Relaxed structures: Pbcn W2C(101) on F-43m HfPdSn(110)

2 cells of W2C(101) on 3 of HfPdSn(110), with [010] along [001]; the film is strained by +3.9% and −4.6% in the plane and +0.3% along its normal. The learned potential PET-MAD placed the film on the substrate, for up to three pairs of terminations. DFT then relaxed up to 6 Å on each side of the interface, with the rest of the substrate held and the rest of the film rigid, and the same atoms of each slab alone.

The interface (28 C, 30 Hf, 30 Pd, 30 Sn and 56 W atoms), relaxed in r2SCAN+rVV10:
174
Lattice="0 6.301 0 -13.3665 0 0 0 0 48" pbc="T T F"
Sn -11.137 6.199 7.4
Sn -6.681 6.199 7.4
Sn -2.226 6.199 7.4
Pd -8.91 1.553 7.68
Pd -4.455 1.553 7.68
Pd 0.001 1.553 7.68
Hf -11.135 3.116 7.712
Hf -6.679 3.116 7.712
Hf -2.224 3.116 7.712
Hf -13.364 0.003 9.78
Hf -8.909 0.003 9.78
Hf -4.453 0.003 9.78
Sn -8.911 3.163 9.831
Sn -4.456 3.163 9.831
Sn 0 3.163 9.831
Pd -11.139 4.73 9.856
Pd -6.684 4.73 9.856
Pd -2.228 4.73 9.856
Sn -11.139 0 12.058
Sn -6.683 0 12.058
Sn -2.228 0 12.058
Pd -8.911 1.575 12.058
Pd -4.456 1.575 12.058
Pd 0 1.575 12.058
Hf -11.139 3.151 12.058
Hf -6.683 3.151 12.058
Hf -2.228 3.151 12.058
Hf -8.911 0 14.286
Hf -4.456 0 14.286
Hf 0 0 14.286
Sn -8.911 3.151 14.286
Sn -4.456 3.151 14.286
Sn 0 3.151 14.286
Pd -11.139 4.726 14.286
Pd -6.683 4.726 14.286
Pd -2.228 4.726 14.286
Sn -11.139 0 16.514
Sn -6.683 0 16.514
Sn -2.228 0 16.514
Pd -8.911 1.575 16.514
Pd -4.456 1.575 16.514
Pd 0 1.575 16.514
Hf -11.139 3.151 16.514
Hf -6.683 3.151 16.514
Hf -2.228 3.151 16.514
Hf -8.911 0 18.741
Hf -4.456 0 18.741
Hf 0 0 18.741
Sn -8.911 3.151 18.741
Sn -4.456 3.151 18.741
Sn 0 3.151 18.741
Pd -11.139 4.726 18.741
Pd -6.683 4.726 18.741
Pd -2.228 4.726 18.741
Sn -11.139 0 20.969
Sn -6.683 0 20.969
Sn -2.228 0 20.969
Pd -8.911 1.575 20.969
Pd -4.456 1.575 20.969
Pd 0 1.575 20.969
Hf -11.139 3.151 20.969
Hf -6.683 3.151 20.969
Hf -2.228 3.151 20.969
Sn -4.454 3.169 23.149
Sn -8.937 3.119 23.197
Sn 0.001 3.162 23.184
Pd -11.142 4.723 23.248
Pd -6.702 4.691 23.16
Pd -2.223 4.752 23.194
Hf -8.941 6.269 23.199
Hf -4.465 6.289 23.172
Hf -13.337 0.016 23.257
Pd -4.464 1.576 25.324
Pd -8.95 1.498 25.411
Pd -0.033 1.623 25.396
Hf -11.097 3.081 25.449
Hf -6.714 3.054 25.352
Hf -2.28 3.173 25.365
Sn -6.72 6.245 25.35
Sn -2.227 0.004 25.463
Sn -11.213 6.215 25.648
Sn -0.076 3.646 27.261
Pd -6.683 4.609 27.451
Hf -4.708 0.193 27.647
Sn -4.42 3.239 27.559
Sn -8.813 3.008 27.699
Pd -2.381 4.867 27.796
Hf -8.783 6.288 27.8
Pd -11.029 4.512 27.907
Hf -1.668 1.263 28.28
C -11.56 0.932 29.604
W -12.852 2.474 29.631
W -6.47 2.467 29.565
W -12.945 5.66 29.62
C -1.613 5.713 29.727
C -5.088 0.961 29.783
C -8.359 5.624 29.886
W -6.408 5.665 29.887
W -10.185 2.421 30.161
W -3.614 2.373 30.192
W -3.585 5.808 30.245
W -10.29 5.763 30.298
W -1.522 1.052 31.246
W -8.221 0.988 31.314
W -1.418 4.235 31.253
W -8.136 4.138 31.387
C -3.434 4.09 31.508
C -6.785 2.52 31.6
C -0.087 2.555 31.57
C -10.152 4.069 31.576
W -5.433 4.115 31.85
W -12.146 4.181 31.849
W -12.043 0.969 31.895
W -5.37 0.99 31.922
W -10.045 2.531 33.042
W -3.31 2.584 33.044
W -3.259 5.627 33.05
W -9.961 5.618 33.122
C -1.934 0.989 33.309
C -11.971 5.678 33.347
C -5.27 5.66 33.345
C -8.624 0.973 33.352
W -0.533 2.548 33.608
W -7.285 5.644 33.639
W -0.622 5.645 33.611
W -7.216 2.508 33.658
W -11.852 0.945 34.794
W -5.169 0.945 34.794
W -11.788 4.103 34.789
W -5.105 4.103 34.789
C -10.47 2.497 35.096
C -3.787 2.497 35.096
C -7.112 4.117 35.095
C -0.429 4.117 35.095
W -9.071 0.952 35.394
W -2.387 0.952 35.394
W -9.127 4.108 35.391
W -2.444 4.108 35.391
W -7.007 2.539 36.547
W -0.323 2.539 36.547
W -6.939 5.67 36.545
W -0.256 5.67 36.545
C -8.958 5.677 36.809
C -2.275 5.677 36.809
C -12.311 0.987 36.874
C -5.628 0.987 36.874
W -10.918 2.538 37.144
W -4.235 2.538 37.144
W -10.969 5.678 37.128
W -4.286 5.678 37.128
W -8.847 0.915 38.307
W -2.164 0.915 38.307
W -8.78 4.182 38.335
W -2.097 4.182 38.335
C -7.468 2.515 38.567
C -0.785 2.515 38.567
C -10.783 4.122 38.624
C -4.099 4.122 38.624
W -12.771 4.103 38.889
W -6.088 4.103 38.889
W -12.718 0.993 38.96
W -6.035 0.993 38.96
W -10.584 2.37 39.855
W -3.901 2.37 39.855
W -10.698 5.823 39.92
W -4.014 5.823 39.92
W -7.929 5.554 40.421
W -1.246 5.554 40.421
C -12.649 5.652 40.38
C -5.966 5.652 40.38
W -8.028 2.508 40.48
W -1.345 2.508 40.48
C -9.281 0.877 40.639
C -2.598 0.877 40.639

The strained slab of Pbcn W2C(101) alone (28 C and 56 W atoms), relaxed in r2SCAN+rVV10:
84
Lattice="0 6.301 0 -13.3665 0 0 0 0 25.6" pbc="T T F"
C -11.648 0.825 7.147
C -4.965 0.825 7.147
W -12.912 2.415 7.437
W -6.228 2.415 7.437
W -13.031 5.568 7.499
C -8.319 5.6 7.513
W -6.348 5.568 7.499
C -1.636 5.6 7.513
W -10.26 5.768 7.959
W -3.577 5.769 7.959
W -10.356 2.282 8.065
W -3.673 2.282 8.065
W -8.214 0.955 8.957
W -1.53 0.954 8.957
W -8.178 4.087 8.999
W -1.495 4.087 8.999
C -6.788 2.474 9.341
C -0.105 2.474 9.341
C -10.172 4.061 9.263
C -3.489 4.061 9.263
W -12.167 4.136 9.546
W -5.484 4.136 9.546
W -12.085 0.854 9.565
W -5.402 0.854 9.566
W -10.033 2.488 10.761
W -3.349 2.488 10.761
W -9.985 5.593 10.777
W -3.302 5.593 10.777
C -8.642 0.922 11.021
C -1.959 0.922 11.021
C -11.998 5.613 11.068
C -5.314 5.613 11.068
W -7.246 2.471 11.342
W -0.563 2.471 11.342
W -7.333 5.591 11.366
W -0.649 5.591 11.366
W -11.885 0.888 12.504
W -5.202 0.888 12.504
W -11.821 4.045 12.499
W -5.138 4.045 12.499
C -10.503 2.44 12.806
C -3.819 2.44 12.806
C -7.145 4.06 12.805
C -0.462 4.06 12.805
W -9.104 0.894 13.104
W -2.42 0.894 13.104
W -9.16 4.051 13.101
W -2.477 4.051 13.101
W -7.04 2.481 14.257
W -0.356 2.481 14.257
W -6.972 5.613 14.255
W -0.289 5.613 14.255
C -8.991 5.62 14.52
C -2.308 5.62 14.52
C -12.344 0.93 14.585
C -5.661 0.93 14.585
W -11.002 5.621 14.838
W -4.319 5.621 14.838
W -10.951 2.481 14.854
W -4.268 2.481 14.854
W -8.88 0.858 16.017
W -2.197 0.858 16.017
W -8.813 4.125 16.046
W -2.13 4.125 16.046
C -7.501 2.457 16.277
C -0.818 2.457 16.277
C -10.815 4.064 16.334
C -4.132 4.064 16.334
W -12.804 4.045 16.599
W -6.12 4.045 16.599
W -12.751 0.936 16.67
W -6.068 0.936 16.67
W -10.617 2.313 17.565
W -3.934 2.313 17.565
W -10.731 5.765 17.63
W -4.047 5.765 17.63
W -7.962 5.497 18.131
W -1.279 5.497 18.131
C -12.682 5.595 18.09
C -5.999 5.595 18.09
W -8.061 2.451 18.19
W -1.377 2.451 18.19
C -9.314 0.819 18.35
C -2.631 0.819 18.35

The interface (28 C, 30 Hf, 30 Pd, 30 Sn and 56 W atoms), relaxed in r2SCAN+rVV10:
174
Lattice="0 6.301 0 -13.3665 0 0 0 0 48" pbc="T T F"
Sn -11.137 6.199 7.283
Sn -6.681 6.199 7.283
Sn -2.226 6.199 7.283
Pd -8.91 1.553 7.563
Pd -4.455 1.553 7.563
Pd 0.001 1.553 7.563
Hf -11.135 3.116 7.595
Hf -6.679 3.116 7.595
Hf -2.224 3.116 7.595
Hf -13.364 0.003 9.664
Hf -8.909 0.003 9.664
Hf -4.453 0.003 9.664
Sn -8.911 3.163 9.715
Sn -4.456 3.163 9.715
Sn 0 3.163 9.715
Pd -11.139 4.73 9.739
Pd -6.684 4.73 9.739
Pd -2.228 4.73 9.739
Sn -11.139 0 11.941
Sn -6.683 0 11.941
Sn -2.228 0 11.941
Pd -8.911 1.575 11.941
Pd -4.456 1.575 11.941
Pd 0 1.575 11.941
Hf -11.139 3.151 11.941
Hf -6.683 3.151 11.941
Hf -2.228 3.151 11.941
Hf -8.911 0 14.169
Hf -4.456 0 14.169
Hf 0 0 14.169
Sn -8.911 3.151 14.169
Sn -4.456 3.151 14.169
Sn 0 3.151 14.169
Pd -11.139 4.726 14.169
Pd -6.683 4.726 14.169
Pd -2.228 4.726 14.169
Sn -11.139 0 16.397
Sn -6.683 0 16.397
Sn -2.228 0 16.397
Pd -8.911 1.575 16.397
Pd -4.456 1.575 16.397
Pd 0 1.575 16.397
Hf -11.139 3.151 16.397
Hf -6.683 3.151 16.397
Hf -2.228 3.151 16.397
Hf -8.911 0 18.625
Hf -4.456 0 18.625
Hf 0 0 18.625
Sn -8.911 3.151 18.625
Sn -4.456 3.151 18.625
Sn 0 3.151 18.625
Pd -11.139 4.726 18.625
Pd -6.683 4.726 18.625
Pd -2.228 4.726 18.625
Sn -11.139 0 20.852
Sn -6.683 0 20.852
Sn -2.228 0 20.852
Pd -8.911 1.575 20.852
Pd -4.456 1.575 20.852
Pd 0 1.575 20.852
Hf -11.139 3.151 20.852
Hf -6.683 3.151 20.852
Hf -2.228 3.151 20.852
Sn -0.011 3.148 23.047
Pd -2.262 4.687 23.01
Hf -13.357 6.246 23.012
Hf -8.894 0.025 23.123
Hf -4.504 0.023 23.097
Sn -4.485 3.14 23.128
Sn -8.879 3.158 23.089
Pd -11.114 4.705 23.06
Pd -6.684 4.749 23.142
Sn -2.342 0.022 25.101
Pd -0.037 1.496 25.146
Pd -8.903 1.621 25.347
Hf -11.148 3.11 25.251
Sn -11.092 6.278 25.294
Pd -4.452 1.648 25.417
Hf -6.701 3.183 25.427
Hf -2.157 3.229 25.359
Sn -6.64 0.037 25.456
Hf -0.235 5.377 26.82
Pd -11.128 4.661 27.44
Sn -4.457 3.414 27.481
Sn -13.152 2.61 27.551
Hf -8.892 0.265 27.742
Sn -8.805 3.293 27.747
Pd -6.687 4.841 27.706
Hf -2.451 0.902 27.866
Pd -2.015 3.846 28.337
W -5.654 0.831 28.523
W -12.543 0.354 28.999
W -4.099 5.422 29.674
W -10.415 2.257 29.838
W -10.469 5.223 29.893
C -9.136 0.5 29.968
C -2.491 0.507 30.029
C -5.795 2.234 30.006
W -3.776 2.219 29.993
C -12.407 2.175 30.124
W -7.568 5.429 30.342
W -1.011 5.419 30.263
W -7.767 2.075 30.365
W -1.055 2.118 30.457
W -5.688 0.597 31.527
W -5.558 3.651 31.531
W -12.248 0.592 31.605
W -12.241 3.643 31.586
C -7.584 3.753 31.702
C -0.9 3.776 31.737
C -4.259 5.321 31.79
C -10.88 5.293 31.884
W -2.832 0.546 32.104
W -9.493 0.597 32.082
W -9.565 3.659 32.088
W -2.905 3.742 32.134
W -0.776 5.289 33.25
W -7.397 2.218 33.26
W -0.733 2.194 33.279
W -7.464 5.266 33.264
C -12.762 0.562 33.606
C -6.095 0.563 33.575
C -9.407 2.168 33.567
C -2.743 2.169 33.552
W -11.428 2.196 33.852
W -4.75 2.18 33.864
W -11.356 5.306 33.884
W -4.696 5.312 33.861
W -9.305 0.595 35.019
W -2.621 0.595 35.019
W -9.241 3.739 35.015
W -2.558 3.739 35.015
C -11.248 3.724 35.32
C -4.565 3.724 35.32
C -7.922 5.344 35.321
C -1.239 5.344 35.321
W -13.207 0.589 35.619
W -6.523 0.589 35.619
W -13.263 3.734 35.616
W -6.579 3.734 35.616
W -11.075 2.191 36.769
W -4.391 2.191 36.769
W -11.148 5.315 36.76
W -4.464 5.315 36.76
C -9.77 0.557 37.09
C -3.086 0.557 37.09
C -13.088 2.155 37.067
C -6.404 2.155 37.067
W -8.415 2.15 37.348
W -1.732 2.15 37.348
W -8.384 5.28 37.363
W -1.7 5.28 37.363
W -12.934 0.545 38.565
W -6.251 0.545 38.565
W -12.887 3.689 38.571
W -6.204 3.689 38.571
C -8.236 3.73 38.815
C -1.553 3.73 38.815
C -11.599 5.303 38.924
C -4.916 5.303 38.924
W -10.162 0.498 39.144
W -3.479 0.498 39.144
W -10.257 3.761 39.069
W -3.574 3.761 39.069
W -8.003 5.493 40.039
W -1.32 5.493 40.039
W -8.21 2.113 40.129
W -1.527 2.113 40.129
W -12.108 2.086 40.53
W -5.425 2.086 40.53
C -10.131 2.235 40.595
C -3.448 2.235 40.595
C -6.839 0.663 40.746
C -0.156 0.663 40.746

The strained slab of Pbcn W2C(101) alone (28 C and 56 W atoms), relaxed in r2SCAN+rVV10:
84
Lattice="0 6.301 0 -13.3665 0 0 0 0 25.6" pbc="T T F"
W -12.579 0.334 6.934
W -5.896 0.334 6.934
C -9.01 0.612 7.549
C -2.326 0.612 7.549
C -12.491 2.184 7.807
C -5.807 2.184 7.807
W -10.454 5.48 7.78
W -3.771 5.48 7.78
W -10.43 2.103 7.907
W -3.747 2.103 7.907
W -7.77 2.044 8.445
W -1.087 2.044 8.445
W -7.735 5.487 8.438
W -1.052 5.487 8.438
W -12.268 3.639 9.364
W -5.585 3.639 9.364
W -12.312 0.559 9.478
W -5.629 0.559 9.478
C -7.597 3.749 9.721
C -0.913 3.749 9.721
C -10.914 5.27 9.745
C -4.231 5.27 9.745
W -9.617 3.616 9.976
W -2.934 3.616 9.976
W -9.528 0.571 10.058
W -2.844 0.571 10.058
W -7.424 2.195 11.214
W -0.74 2.195 11.214
W -7.475 5.28 11.205
W -0.792 5.28 11.205
C -12.781 0.55 11.536
C -6.098 0.55 11.536
C -9.436 2.166 11.506
C -2.753 2.166 11.506
W -11.457 2.196 11.791
W -4.773 2.196 11.791
W -11.394 5.268 11.781
W -4.71 5.268 11.781
W -9.322 0.589 12.956
W -2.639 0.589 12.956
W -9.258 3.732 12.952
W -2.575 3.732 12.952
C -11.265 3.718 13.258
C -4.582 3.718 13.258
C -7.939 5.338 13.259
C -1.256 5.338 13.259
W -13.224 0.582 13.557
W -6.54 0.582 13.557
W -13.28 3.727 13.553
W -6.597 3.727 13.553
W -11.092 2.184 14.707
W -4.408 2.184 14.707
W -11.165 5.309 14.698
W -4.482 5.309 14.698
C -9.787 0.551 15.028
C -3.103 0.551 15.028
C -13.105 2.149 15.005
C -6.421 2.149 15.005
W -8.432 2.143 15.285
W -1.749 2.143 15.285
W -8.401 5.273 15.3
W -1.718 5.273 15.3
W -12.951 0.539 16.502
W -6.268 0.539 16.502
W -12.904 3.682 16.508
W -6.221 3.682 16.508
C -8.253 3.724 16.752
C -1.57 3.724 16.752
C -11.616 5.296 16.862
C -4.933 5.296 16.862
W -10.274 3.754 17.007
W -3.591 3.754 17.007
W -10.179 0.492 17.081
W -3.496 0.492 17.081
W -8.02 5.486 17.976
W -1.337 5.486 17.976
W -8.227 2.106 18.066
W -1.544 2.106 18.066
W -12.125 2.08 18.467
W -5.442 2.08 18.467
C -10.148 2.228 18.532
C -3.465 2.228 18.532
C -6.856 0.656 18.684
C -0.173 0.656 18.684

The interface (28 C, 30 Hf, 30 Pd, 30 Sn and 56 W atoms), relaxed in r2SCAN+rVV10:
174
Lattice="0 6.301 0 -13.3665 0 0 0 0 48" pbc="T T F"
Sn -11.137 6.199 7.119
Sn -6.681 6.199 7.119
Sn -2.226 6.199 7.119
Pd -8.91 1.553 7.399
Pd -4.455 1.553 7.399
Pd 0.001 1.553 7.399
Hf -11.135 3.116 7.431
Hf -6.679 3.116 7.431
Hf -2.224 3.116 7.431
Hf -13.364 0.003 9.499
Hf -8.909 0.003 9.499
Hf -4.453 0.003 9.499
Sn -8.911 3.163 9.55
Sn -4.456 3.163 9.55
Sn 0 3.163 9.55
Pd -11.139 4.73 9.575
Pd -6.684 4.73 9.575
Pd -2.228 4.73 9.575
Sn -11.139 0 11.777
Sn -6.683 0 11.777
Sn -2.228 0 11.777
Pd -8.911 1.575 11.777
Pd -4.456 1.575 11.777
Pd 0 1.575 11.777
Hf -11.139 3.151 11.777
Hf -6.683 3.151 11.777
Hf -2.228 3.151 11.777
Hf -8.911 0 14.005
Hf -4.456 0 14.005
Hf 0 0 14.005
Sn -8.911 3.151 14.005
Sn -4.456 3.151 14.005
Sn 0 3.151 14.005
Pd -11.139 4.726 14.005
Pd -6.683 4.726 14.005
Pd -2.228 4.726 14.005
Sn -11.139 0 16.233
Sn -6.683 0 16.233
Sn -2.228 0 16.233
Pd -8.911 1.575 16.233
Pd -4.456 1.575 16.233
Pd 0 1.575 16.233
Hf -11.139 3.151 16.233
Hf -6.683 3.151 16.233
Hf -2.228 3.151 16.233
Hf -8.911 0 18.46
Hf -4.456 0 18.46
Hf 0 0 18.46
Sn -8.911 3.151 18.46
Sn -4.456 3.151 18.46
Sn 0 3.151 18.46
Pd -11.139 4.726 18.46
Pd -6.683 4.726 18.46
Pd -2.228 4.726 18.46
Sn -11.139 0 20.688
Sn -6.683 0 20.688
Sn -2.228 0 20.688
Pd -8.911 1.575 20.688
Pd -4.456 1.575 20.688
Pd 0 1.575 20.688
Hf -11.139 3.151 20.688
Hf -6.683 3.151 20.688
Hf -2.228 3.151 20.688
Sn -8.902 3.155 22.893
Sn -4.431 3.155 22.938
Sn -0.012 3.162 22.9
Pd -11.134 4.712 22.891
Pd -6.665 4.737 22.894
Hf -8.899 6.293 22.893
Hf 0.001 6.295 22.921
Hf -4.451 0.023 22.953
Pd -2.231 4.737 22.957
Sn -6.666 0.051 25.12
Pd -13.349 1.577 25.084
Pd -8.916 1.57 25.089
Hf -11.122 3.121 25.125
Hf -6.688 3.18 25.098
Sn -11.096 6.277 25.092
Pd -4.426 1.624 25.214
Sn -2.259 6.294 25.197
Hf -2.18 3.155 25.257
Hf -13.321 6.193 27.218
Sn -8.794 3.16 27.291
Pd -11.039 4.652 27.293
Pd -6.716 4.856 27.28
Hf -8.996 0.024 27.44
Pd -2.241 4.65 27.425
Sn -13.309 2.998 27.495
Sn -4.608 3.205 27.46
Hf -4.371 0.1 27.57
C -6.739 0.022 28.92
C -3.489 1.425 29.273
W -1.507 1.361 29.283
C -10.124 1.469 29.267
C -0.109 6.152 29.328
W -8.131 1.542 29.496
W -12.063 1.476 29.709
W -5.473 4.711 29.749
W -12.098 4.772 29.732
W -5.44 1.501 29.812
W -3.387 6.037 30.739
W -3.264 3.001 30.772
W -10.037 6.093 30.751
W -9.963 3.037 30.851
C -12.009 3.07 31.04
C -8.619 4.619 31.015
C -1.935 4.598 31.02
C -5.271 3.087 31.14
W -0.649 2.997 31.349
W -7.204 6.102 31.307
W -0.566 6.144 31.366
W -7.291 3.092 31.458
W -11.791 1.493 32.53
W -11.854 4.581 32.54
W -5.108 1.47 32.557
W -5.148 4.598 32.584
C -7.126 1.452 32.835
C -0.444 1.474 32.819
C -10.454 6.184 32.806
C -3.751 6.174 32.806
W -9.136 1.542 33.101
W -2.456 1.532 33.1
W -9.071 4.644 33.145
W -2.373 4.626 33.134
W -6.941 3.008 34.32
W -0.254 3.005 34.303
W -7.013 6.195 34.272
W -0.324 6.197 34.288
C -8.948 3.028 34.587
C -2.265 3.028 34.587
C -12.305 4.648 34.588
C -5.622 4.648 34.588
W -10.963 3.038 34.883
W -4.279 3.038 34.883
W -10.906 6.194 34.887
W -4.223 6.194 34.887
W -8.782 1.478 36.044
W -2.098 1.478 36.044
W -8.847 4.6 36.046
W -2.164 4.6 36.046
C -10.798 1.468 36.323
C -4.114 1.468 36.323
C -7.447 6.16 36.307
C -0.764 6.16 36.307
W -12.807 1.49 36.63
W -6.124 1.49 36.63
W -12.754 4.601 36.654
W -6.07 4.601 36.654
W -10.636 2.967 37.836
W -3.953 2.967 37.836
W -10.695 6.182 37.772
W -4.011 6.182 37.772
C -9.308 4.59 38.086
C -2.625 4.59 38.086
C -12.654 3.071 38.158
C -5.971 3.071 38.158
W -7.929 6.202 38.349
W -1.246 6.202 38.349
W -7.976 2.941 38.426
W -1.292 2.941 38.426
W -12.478 1.347 39.396
W -5.795 1.347 39.396
W -12.547 4.796 39.48
W -5.864 4.796 39.48
W -9.786 1.504 39.962
C -7.747 1.529 40.001
W -3.103 1.504 39.962
C -1.064 1.529 40.001
C -11.118 6.197 40.042
C -4.435 6.197 40.042
W -9.713 4.726 40.062
W -3.03 4.726 40.062
W -7.671 6.014 40.924
W -0.988 6.014 40.924

The strained slab of Pbcn W2C(101) alone (28 C and 56 W atoms), relaxed in r2SCAN+rVV10:
84
Lattice="0 6.301 0 -13.3665 0 0 0 0 25.6" pbc="T T F"
C -6.709 6.262 6.862
C -0.026 6.262 6.862
W -8.077 1.422 7.145
W -1.394 1.422 7.145
C -10.059 1.514 7.119
C -3.376 1.514 7.119
W -12.009 1.425 7.544
W -5.326 1.425 7.544
W -12.186 4.837 7.624
W -5.502 4.837 7.624
W -9.955 3.068 8.584
W -3.272 3.068 8.584
W -10.037 6.103 8.557
W -3.353 6.102 8.557
C -11.982 3.052 8.817
C -5.299 3.052 8.817
C -8.608 4.629 8.778
C -1.925 4.629 8.778
W -7.303 3.023 9.092
W -0.62 3.023 9.092
W -7.256 6.186 9.058
W -0.572 6.186 9.058
W -11.783 1.514 10.313
W -5.099 1.514 10.313
W -11.809 4.564 10.321
W -5.126 4.564 10.321
C -7.115 1.485 10.587
C -0.432 1.485 10.587
C -10.44 6.183 10.576
C -3.757 6.183 10.576
W -9.122 1.536 10.88
W -2.439 1.536 10.88
W -9.041 4.64 10.905
W -2.358 4.64 10.905
W -6.998 6.19 12.036
W -0.314 6.19 12.036
W -6.923 3.022 12.077
W -0.24 3.022 12.077
C -8.931 3.035 12.349
C -2.247 3.035 12.349
C -12.288 4.654 12.35
C -5.605 4.654 12.35
W -10.945 3.044 12.645
W -4.262 3.044 12.645
W -10.889 6.2 12.648
W -4.206 6.2 12.648
W -8.764 1.485 13.806
W -2.081 1.485 13.806
W -8.83 4.607 13.807
W -2.146 4.607 13.807
C -10.78 1.475 14.085
C -4.097 1.475 14.085
C -7.429 6.166 14.068
C -0.746 6.166 14.068
W -12.79 1.496 14.391
W -6.107 1.496 14.391
W -12.736 4.608 14.415
W -6.053 4.608 14.415
W -10.677 6.189 15.533
W -3.994 6.189 15.533
W -10.619 2.973 15.597
W -3.936 2.973 15.597
C -9.291 4.596 15.847
C -2.607 4.596 15.847
C -12.636 3.078 15.92
C -5.953 3.078 15.92
W -7.912 6.209 16.11
W -1.229 6.209 16.11
W -7.958 2.947 16.188
W -1.275 2.947 16.188
W -12.46 1.353 17.158
W -5.777 1.353 17.158
W -12.53 4.803 17.241
W -5.847 4.803 17.241
W -9.769 1.51 17.723
W -3.086 1.51 17.723
C -7.729 1.535 17.762
C -1.046 1.535 17.762
W -9.696 4.732 17.823
W -3.012 4.732 17.823
C -11.101 6.203 17.803
C -4.418 6.203 17.803
W -7.654 6.021 18.685
W -0.971 6.021 18.685
